Relaxed surfaces of Mg (P63/mmc)

Miller indices refer to the conventional cell with roughly a = 3.2 Å, c = 5.2 Å. A slab's termination, or an adsorbate's site, needn't be the most stable one. Unless it was free, the lattice is the bulk crystal's, which may come from another functional.

A (0001) slab (Mg4), relaxed in RPBE:
4
Lattice="3.23 0 0 -1.615 2.7973 0 0 0 22.1907" pbc="T T F"
Mg 0 1.865 7.072
Mg 1.615 0.932 9.765
Mg 0 1.865 12.426
Mg 1.615 0.932 15.119

A (0001) slab with H added as an adsorbate (HMg16), relaxed in RPBE with the first 8 atoms held:
17
Lattice="6.4601 0 0 -3.23 5.5946 0 0 0 22.1907" pbc="T T F"
Mg 0 1.865 5.822
Mg 3.23 1.865 5.822
Mg -1.615 4.662 5.822
Mg 1.615 4.662 5.822
Mg 1.615 0.932 8.515
Mg 4.845 0.932 8.515
Mg 0 3.73 8.515
Mg 3.23 3.73 8.515
Mg 0 1.865 11.082
Mg 3.23 1.868 11.136
Mg -1.618 4.661 11.136
Mg 1.618 4.661 11.136
Mg 3.23 3.73 13.706
Mg 1.629 0.925 13.769
Mg 4.831 0.925 13.769
Mg 0 3.745 13.769
H 0 1.865 14.552

A (0001) slab with S added as an adsorbate (Mg16S), relaxed in RPBE with the first 8 atoms held:
17
Lattice="6.4601 0 0 -3.23 5.5946 0 0 0 22.1907" pbc="T T F"
Mg 0 1.865 5.822
Mg 3.23 1.865 5.822
Mg -1.615 4.662 5.822
Mg 1.615 4.662 5.822
Mg 1.615 0.932 8.515
Mg 4.845 0.932 8.515
Mg 0 3.73 8.515
Mg 3.23 3.73 8.515
Mg 0.001 1.865 11.117
Mg 3.229 1.865 11.117
Mg -1.615 4.662 11.06
Mg 1.615 4.661 11.117
Mg 4.845 0.932 13.622
Mg 1.615 0.99 13.788
Mg 0.05 3.701 13.788
Mg 3.18 3.701 13.788
S -1.615 4.662 15.282

A (0001) slab with S added as an adsorbate (Mg16S), relaxed in RPBE with the first 8 atoms held:
17
Lattice="6.4601 0 0 -3.23 5.5946 0 0 0 22.1907" pbc="T T F"
Mg 0 1.865 5.822
Mg 3.23 1.865 5.822
Mg -1.615 4.662 5.822
Mg 1.615 4.662 5.822
Mg 1.615 0.932 8.515
Mg 4.845 0.932 8.515
Mg 0 3.73 8.515
Mg 3.23 3.73 8.515
Mg 0 1.834 11.073
Mg -1.641 4.677 11.073
Mg 1.641 4.677 11.073
Mg 3.23 1.865 11.155
Mg 0 3.73 13.566
Mg 1.64 0.947 13.825
Mg 4.82 0.947 13.825
Mg 3.23 3.7 13.825
S 0 0 15.36
